Relaxed structures from a DFT study of the hcp Ru(0001) / bcc Mo(110) junction

They can include metastable forms and reference structures, such as a clean host or a free molecule. Learned potentials proposed many of the starting structures, and made any amorphous part.

The stack (Mo70Ru75), relaxed in r2SCAN under constraints:
145
Lattice="8.1493 0 0 1.434 11.8575 0 0 0 33" pbc="T T F"
Ru 2.728 1.58 6.5
Ru 5.444 1.58 6.5
Ru 8.161 1.58 6.5
Ru 1.385 3.951 6.5
Ru 4.101 3.951 6.5
Ru 6.818 3.951 6.5
Ru 2.758 6.323 6.5
Ru 5.474 6.323 6.5
Ru 8.191 6.323 6.5
Ru 1.415 8.694 6.5
Ru 4.131 8.694 6.5
Ru 6.848 8.694 6.5
Ru 2.788 11.066 6.5
Ru 5.505 11.066 6.5
Ru 8.221 11.066 6.5
Ru 2.715 0.001 8.621
Ru 5.432 0.001 8.621
Ru 8.148 0.001 8.621
Ru 1.372 2.373 8.621
Ru 4.089 2.373 8.621
Ru 6.805 2.373 8.621
Ru 2.746 4.744 8.621
Ru 5.462 4.744 8.621
Ru 8.178 4.744 8.621
Ru 1.403 7.116 8.621
Ru 4.119 7.116 8.621
Ru 6.835 7.116 8.621
Ru 2.776 9.487 8.621
Ru 5.492 9.487 8.621
Ru 8.209 9.487 8.621
Ru 2.733 1.585 10.724
Ru 5.455 1.581 10.736
Ru 8.159 1.589 10.698
Ru 4.108 3.964 10.712
Ru 6.832 3.95 10.743
Ru 2.749 6.324 10.743
Ru 5.484 6.335 10.742
Ru 8.197 6.319 10.726
Ru 1.412 8.686 10.722
Ru 6.83 8.695 10.73
Ru 5.484 11.039 10.711
Ru 2.773 11.054 10.737
Ru 8.21 11.061 10.727
Ru 1.402 3.962 10.755
Ru 4.132 8.702 10.756
Ru 8.123 0.011 12.844
Ru 1.357 2.389 12.826
Ru 4.128 2.41 12.819
Ru 8.18 9.479 12.849
Ru 4.122 11.815 12.844
Ru 6.813 11.852 12.837
Ru 6.806 2.355 12.894
Ru 5.485 4.748 12.865
Ru 2.791 4.76 12.909
Ru 8.206 4.763 12.886
Ru 1.402 7.108 12.913
Ru 4.112 7.126 12.891
Ru 6.846 7.142 12.861
Ru 2.74 9.49 12.89
Ru 5.47 9.484 12.925
Ru 2.77 1.597 14.815
Mo 8.108 11.039 14.926
Ru 8.207 1.602 15.018
Mo 6.935 3.841 15.015
Mo 1.524 3.892 15.032
Ru 4.264 3.902 15.019
Mo 5.537 6.389 14.957
Ru 1.375 8.668 15.007
Ru 5.39 11.044 15.023
Mo 2.725 11.129 15
Mo 5.361 1.507 15.125
Ru 2.735 6.323 15.122
Ru 8.218 6.28 15.056
Mo 4.038 8.716 15.072
Ru 6.868 8.701 15.101
Mo 2.5 1.426 17.175
Mo 5.417 9.143 17.227
Ru 8.512 9.938 17.2
Mo 7.499 0.57 17.251
Mo 3.29 4.045 17.334
Mo 6.383 4.988 17.265
Mo 1.248 5.702 17.311
Mo 4.31 6.55 17.309
Ru 5.68 2.498 17.41
Ru 8.456 3.15 17.372
Ru 7.35 7.393 17.4
Ru 2.228 8.095 17.369
Ru 3.264 10.777 17.433
Ru 6.154 11.674 17.475
Mo 6.236 0.225 19.544
Mo 1.053 1.044 19.477
Mo 4.053 1.892 19.483
Mo 1.928 3.579 19.523
Mo 4.933 4.458 19.539
Mo 7.959 5.283 19.547
Mo 2.824 6.144 19.549
Mo 5.838 7.026 19.534
Mo 8.865 7.85 19.518
Mo 3.76 8.7 19.511
Mo 6.775 9.558 19.477
Mo 1.627 10.363 19.51
Mo 7.077 2.752 19.575
Mo 4.652 11.227 19.568
Mo 7.723 0.632 21.767
Mo 2.566 1.486 21.767
Mo 5.574 2.331 21.769
Mo 0.446 3.175 21.772
Mo 3.453 4.019 21.766
Mo 6.46 4.878 21.769
Mo 1.327 5.727 21.758
Mo 4.336 6.574 21.773
Mo 7.353 7.422 21.756
Mo 2.231 8.275 21.767
Mo 5.246 9.111 21.779
Mo 8.256 9.952 21.764
Mo 3.12 10.804 21.77
Mo 6.143 11.651 21.761
Mo 6.2 0.217 24.012
Mo 1.064 1.064 24.012
Mo 4.077 1.911 24.012
Mo 7.09 2.758 24.012
Mo 1.953 3.605 24.012
Mo 4.966 4.452 24.012
Mo 7.979 5.299 24.012
Mo 2.843 6.146 24.012
Mo 5.856 6.993 24.012
Mo 8.869 7.84 24.012
Mo 3.732 8.687 24.012
Mo 6.745 9.534 24.012
Mo 1.609 10.381 24.012
Mo 4.622 11.228 24.012
Mo 7.707 0.641 26.258
Mo 2.57 1.488 26.258
Mo 5.583 2.334 26.258
Mo 0.447 3.181 26.258
Mo 3.46 4.028 26.258
Mo 6.473 4.875 26.258
Mo 1.336 5.722 26.258
Mo 4.349 6.569 26.258
Mo 7.362 7.416 26.258
Mo 2.226 8.263 26.258
Mo 5.239 9.11 26.258
Mo 8.252 9.957 26.258
Mo 3.115 10.804 26.258
Mo 6.128 11.651 26.258

The stack (Mo70Ru75), relaxed in r2SCAN under constraints:
145
Lattice="8.1493 0 0 1.434 11.8575 0 0 0 33" pbc="T T F"
Ru 2.728 1.58 6.5
Ru 5.444 1.58 6.5
Ru 8.161 1.58 6.5
Ru 1.385 3.951 6.5
Ru 4.101 3.951 6.5
Ru 6.818 3.951 6.5
Ru 2.758 6.323 6.5
Ru 5.474 6.323 6.5
Ru 8.191 6.323 6.5
Ru 1.415 8.694 6.5
Ru 4.131 8.694 6.5
Ru 6.848 8.694 6.5
Ru 2.788 11.066 6.5
Ru 5.505 11.066 6.5
Ru 8.221 11.066 6.5
Ru 2.715 0.001 8.621
Ru 5.432 0.001 8.621
Ru 8.148 0.001 8.621
Ru 1.372 2.373 8.621
Ru 4.089 2.373 8.621
Ru 6.805 2.373 8.621
Ru 2.746 4.744 8.621
Ru 5.462 4.744 8.621
Ru 8.178 4.744 8.621
Ru 1.403 7.116 8.621
Ru 4.119 7.116 8.621
Ru 6.835 7.116 8.621
Ru 2.776 9.487 8.621
Ru 5.492 9.487 8.621
Ru 8.209 9.487 8.621
Ru 2.72 1.579 10.709
Ru 5.431 1.573 10.715
Ru 8.138 1.577 10.739
Ru 4.114 3.949 10.736
Ru 6.827 3.941 10.713
Ru 1.384 3.95 10.732
Ru 2.774 6.345 10.717
Ru 5.489 6.337 10.739
Ru 8.201 6.34 10.738
Ru 6.846 8.69 10.726
Ru 2.783 11.057 10.714
Ru 5.483 11.054 10.749
Ru 8.207 11.059 10.725
Ru 1.426 8.702 10.752
Ru 4.129 8.691 10.766
Ru 1.366 2.363 12.845
Ru 4.052 2.374 12.84
Ru 8.177 4.747 12.834
Ru 2.777 4.755 12.839
Ru 2.676 0.033 12.879
Ru 6.754 2.372 12.861
Ru 5.507 4.751 12.866
Ru 1.437 7.119 12.866
Ru 4.147 7.102 12.907
Ru 6.85 7.132 12.89
Ru 2.793 9.513 12.935
Ru 5.491 9.469 12.92
Ru 8.206 9.485 12.891
Ru 6.837 11.834 12.859
Ru 9.55 11.832 12.875
Mo 8.052 1.548 14.922
Mo 1.447 3.98 14.885
Ru 5.296 1.495 14.955
Ru 6.963 3.885 15.003
Mo 4.3 4.003 15.017
Ru 2.823 6.26 15.031
Ru 5.584 6.274 15.046
Ru 8.282 6.312 14.983
Mo 1.384 8.679 14.983
Mo 5.304 11.074 15.024
Ru 2.644 1.73 15.054
Mo 4.16 8.582 15.102
Ru 6.877 8.666 15.058
Mo 8.131 11.06 15.083
Ru 2.722 11.165 15.091
Mo 5.922 1.985 17.218
Mo 0.55 2.695 17.215
Mo 7.224 6.961 17.192
Ru 7.982 0.094 17.292
Ru 2.495 0.671 17.345
Mo 3.328 3.398 17.292
Mo 1.273 5.209 17.32
Ru 4.243 6.059 17.315
Mo 2.185 7.62 17.289
Ru 5.482 8.898 17.346
Ru 2.994 9.925 17.294
Mo 6.439 11.343 17.256
Ru 6.466 4.485 17.428
Ru 8.271 9.435 17.372
Mo 4.136 1.42 19.446
Mo 4.673 10.729 19.443
Mo 1.12 0.588 19.536
Mo 7.147 2.279 19.52
Mo 1.981 3.089 19.509
Mo 4.96 3.986 19.469
Mo 7.983 4.826 19.522
Mo 2.84 5.631 19.529
Mo 5.866 6.566 19.482
Mo 8.862 7.36 19.509
Mo 3.767 8.159 19.451
Mo 1.674 9.924 19.494
Mo 7.703 11.603 19.496
Mo 6.792 9.073 19.559
Mo 2.614 0.99 21.735
Mo 5.615 1.856 21.728
Mo 0.471 2.701 21.745
Mo 3.485 3.528 21.744
Mo 6.489 4.401 21.724
Mo 4.375 6.087 21.728
Mo 2.254 7.784 21.735
Mo 5.264 8.633 21.74
Mo 3.16 10.31 21.726
Mo 6.161 11.178 21.745
Mo 7.748 0.153 21.757
Mo 1.365 5.237 21.753
Mo 7.388 6.929 21.755
Mo 8.286 9.475 21.76
Mo 1.095 0.577 23.985
Mo 4.108 1.424 23.985
Mo 7.121 2.271 23.985
Mo 1.984 3.118 23.985
Mo 4.997 3.965 23.985
Mo 8.01 4.812 23.985
Mo 2.874 5.659 23.985
Mo 5.887 6.506 23.985
Mo 8.9 7.353 23.985
Mo 3.763 8.2 23.985
Mo 6.776 9.047 23.985
Mo 1.64 9.894 23.985
Mo 4.653 10.741 23.985
Mo 7.666 11.588 23.985
Mo 7.738 0.154 26.23
Mo 2.602 1.001 26.23
Mo 5.614 1.847 26.23
Mo 0.478 2.694 26.23
Mo 3.491 3.541 26.23
Mo 6.504 4.388 26.23
Mo 1.367 5.235 26.23
Mo 4.38 6.082 26.23
Mo 7.393 6.929 26.23
Mo 2.257 7.776 26.23
Mo 5.27 8.623 26.23
Mo 8.283 9.47 26.23
Mo 3.146 10.317 26.23
Mo 6.159 11.164 26.23

The stack (Mo70Ru75), relaxed in r2SCAN under constraints:
145
Lattice="8.1493 0 0 1.434 11.8575 0 0 0 33" pbc="T T F"
Ru 2.728 1.58 6.5
Ru 5.444 1.58 6.5
Ru 8.161 1.58 6.5
Ru 1.385 3.951 6.5
Ru 4.101 3.951 6.5
Ru 6.818 3.951 6.5
Ru 2.758 6.323 6.5
Ru 5.474 6.323 6.5
Ru 8.191 6.323 6.5
Ru 1.415 8.694 6.5
Ru 4.131 8.694 6.5
Ru 6.848 8.694 6.5
Ru 2.788 11.066 6.5
Ru 5.505 11.066 6.5
Ru 8.221 11.066 6.5
Ru 2.715 0.001 8.621
Ru 5.432 0.001 8.621
Ru 8.148 0.001 8.621
Ru 1.372 2.373 8.621
Ru 4.089 2.373 8.621
Ru 6.805 2.373 8.621
Ru 2.746 4.744 8.621
Ru 5.462 4.744 8.621
Ru 8.178 4.744 8.621
Ru 1.403 7.116 8.621
Ru 4.119 7.116 8.621
Ru 6.835 7.116 8.621
Ru 2.776 9.487 8.621
Ru 5.492 9.487 8.621
Ru 8.209 9.487 8.621
Ru 2.717 1.594 10.739
Ru 5.434 1.568 10.722
Ru 8.157 1.583 10.713
Ru 6.817 3.944 10.733
Ru 1.4 3.951 10.735
Ru 4.108 3.96 10.732
Ru 5.483 6.338 10.719
Ru 8.202 6.338 10.711
Ru 1.412 8.691 10.729
Ru 4.14 8.693 10.742
Ru 2.777 11.07 10.74
Ru 5.503 11.057 10.724
Ru 8.211 11.062 10.729
Ru 2.774 6.336 10.768
Ru 6.847 8.697 10.761
Ru 2.69 0.001 12.85
Ru 4.092 2.396 12.849
Ru 8.189 4.758 12.829
Ru 8.122 0.005 12.862
Ru 1.351 2.369 12.85
Ru 6.775 2.355 12.868
Ru 2.784 4.746 12.892
Ru 5.479 4.779 12.87
Ru 1.421 7.123 12.873
Ru 4.159 7.117 12.919
Ru 6.865 7.115 12.894
Ru 2.766 9.499 12.875
Ru 5.47 9.505 12.909
Ru 8.22 9.506 12.875
Ru 6.828 11.829 12.851
Mo 2.676 1.693 14.948
Ru 5.35 1.468 14.962
Ru 8.092 1.558 15.019
Mo 6.931 3.876 14.966
Mo 1.453 4.046 15.009
Ru 5.555 6.329 15.047
Ru 8.318 6.253 14.981
Ru 1.46 8.673 15.003
Mo 6.877 8.72 14.96
Mo 2.735 11.07 15.006
Ru 5.444 11.086 15.013
Ru 8.17 11.071 15.042
Mo 4.296 4.023 15.103
Ru 4.065 8.702 15.057
Mo 2.867 6.443 15.192
Mo 5.977 2.098 17.233
Mo 0.81 2.712 17.224
Mo 5.431 8.64 17.237
Mo 7.937 0.178 17.291
Mo 2.91 0.869 17.277
Ru 3.433 3.387 17.309
Mo 7.547 7.086 17.277
Ru 2.52 7.861 17.342
Mo 8.55 9.512 17.252
Ru 6.555 11.294 17.345
Ru 6.92 4.572 17.375
Ru 1.483 5.374 17.381
Ru 4.563 5.966 17.441
Ru 3.43 10.363 17.402
Mo 5.193 4.073 19.427
Mo 1.365 0.641 19.499
Mo 4.375 1.5 19.458
Mo 7.373 2.362 19.488
Mo 2.194 3.198 19.549
Mo 3.065 5.729 19.506
Mo 6.137 6.597 19.51
Mo 0.976 7.417 19.517
Mo 4.032 8.224 19.496
Mo 7.024 9.148 19.482
Mo 1.892 9.944 19.505
Mo 4.945 10.771 19.523
Mo 7.955 11.681 19.525
Mo 8.234 4.88 19.569
Mo 7.994 0.222 21.742
Mo 2.859 1.065 21.733
Mo 5.859 1.94 21.723
Mo 3.723 3.61 21.74
Mo 4.623 6.147 21.74
Mo 2.502 7.847 21.737
Mo 3.4 10.377 21.738
Mo 6.417 11.246 21.749
Mo 0.721 2.758 21.754
Mo 6.737 4.462 21.752
Mo 1.607 5.314 21.772
Mo 7.632 7.009 21.76
Mo 5.52 8.693 21.757
Mo 8.528 9.54 21.753
Mo 1.343 0.649 23.993
Mo 4.356 1.496 23.993
Mo 7.369 2.343 23.993
Mo 2.233 3.19 23.993
Mo 5.246 4.037 23.993
Mo 8.259 4.884 23.993
Mo 3.122 5.731 23.993
Mo 6.135 6.578 23.993
Mo 0.999 7.425 23.993
Mo 4.012 8.272 23.993
Mo 7.024 9.119 23.993
Mo 1.888 9.966 23.993
Mo 4.901 10.813 23.993
Mo 7.914 11.66 23.993
Mo 7.986 0.226 26.238
Mo 2.85 1.073 26.238
Mo 5.863 1.92 26.238
Mo 0.726 2.767 26.238
Mo 3.739 3.614 26.238
Mo 6.752 4.461 26.238
Mo 1.616 5.308 26.238
Mo 4.629 6.155 26.238
Mo 7.641 7.002 26.238
Mo 2.505 7.849 26.238
Mo 5.518 8.696 26.238
Mo 8.531 9.542 26.238
Mo 3.394 10.389 26.238
Mo 6.407 11.236 26.238

One of the parted halves (Mo70), relaxed in r2SCAN with the first 28 atoms held:
70
Lattice="8.1493 0 0 1.434 11.8575 0 0 0 33" pbc="T T F"
Mo 6.2 0.217 24.012
Mo 1.064 1.064 24.012
Mo 4.077 1.911 24.012
Mo 7.09 2.758 24.012
Mo 1.953 3.605 24.012
Mo 4.966 4.452 24.012
Mo 7.979 5.299 24.012
Mo 2.843 6.146 24.012
Mo 5.856 6.993 24.012
Mo 8.869 7.84 24.012
Mo 3.732 8.687 24.012
Mo 6.745 9.534 24.012
Mo 1.609 10.381 24.012
Mo 4.622 11.228 24.012
Mo 7.707 0.641 26.258
Mo 2.57 1.488 26.258
Mo 5.583 2.334 26.258
Mo 0.447 3.181 26.258
Mo 3.46 4.028 26.258
Mo 6.473 4.875 26.258
Mo 1.336 5.722 26.258
Mo 4.349 6.569 26.258
Mo 7.362 7.416 26.258
Mo 2.226 8.263 26.258
Mo 5.239 9.11 26.258
Mo 8.252 9.957 26.258
Mo 3.115 10.804 26.258
Mo 6.128 11.651 26.258
Mo 7.706 0.641 17.37
Mo 2.571 1.488 17.37
Mo 5.583 2.335 17.37
Mo 0.448 3.181 17.37
Mo 3.459 4.029 17.37
Mo 6.473 4.875 17.37
Mo 1.336 5.723 17.371
Mo 4.349 6.569 17.37
Mo 7.361 7.417 17.37
Mo 2.225 8.263 17.37
Mo 5.238 9.11 17.37
Mo 8.251 9.956 17.37
Mo 3.114 10.804 17.37
Mo 6.128 11.65 17.37
Mo 6.201 0.217 19.512
Mo 1.064 1.064 19.512
Mo 4.077 1.911 19.512
Mo 7.09 2.758 19.512
Mo 1.954 3.605 19.512
Mo 4.966 4.452 19.512
Mo 7.979 5.299 19.512
Mo 2.843 6.146 19.512
Mo 5.856 6.993 19.511
Mo 8.869 7.84 19.512
Mo 3.732 8.687 19.512
Mo 6.745 9.534 19.512
Mo 1.609 10.381 19.512
Mo 4.622 11.228 19.512
Mo 7.707 0.64 21.767
Mo 2.57 1.488 21.767
Mo 5.583 2.334 21.767
Mo 0.446 3.182 21.767
Mo 3.46 4.028 21.767
Mo 6.472 4.876 21.767
Mo 1.336 5.722 21.767
Mo 4.349 6.569 21.767
Mo 7.362 7.416 21.767
Mo 2.226 8.263 21.767
Mo 5.238 9.11 21.767
Mo 8.251 9.957 21.767
Mo 3.115 10.804 21.767
Mo 6.128 11.651 21.767
